Relaxed structures: P63/mmc TaS2(0001) on P-6m2 TaN(11-20)

3 cells of TaS2(0001) on 2 of TaN(11-20), with [01-10] along [0001]; the film is strained by +1.9% and +0.1% in the plane and −1.1% along its normal. The learned potential PET-MAD placed the film on the substrate, for up to three pairs of terminations. DFT then relaxed up to 6 Å on each side of the interface, with the rest of the substrate held and the rest of the film rigid, and the same atoms of each slab alone.

The strained slab of P63/mmc TaS2(0001) alone (12 S and 6 Ta atoms), relaxed in r2SCAN+rVV10:
18
Lattice="-5.7615 0 0 -2.8808 -5.0758 0 0 0 22.4" pbc="T T F"
S -5.955 -3.403 6.629
S -3.074 -1.711 6.629
S -0.194 -0.019 6.629
Ta -2.116 -3.408 8.176
Ta -4.997 -1.716 8.176
Ta -2.116 -0.024 8.176
S -5.957 -3.401 9.715
S -3.076 -1.709 9.715
S -0.195 -0.017 9.715
S -4.052 -3.39 12.683
S -1.172 -1.698 12.683
S -4.052 -0.006 12.683
Ta -2.127 -3.393 14.217
Ta -5.008 -1.701 14.217
Ta -2.127 -0.009 14.217
S -4.055 -3.391 15.767
S -1.174 -1.699 15.767
S -4.055 -0.007 15.767
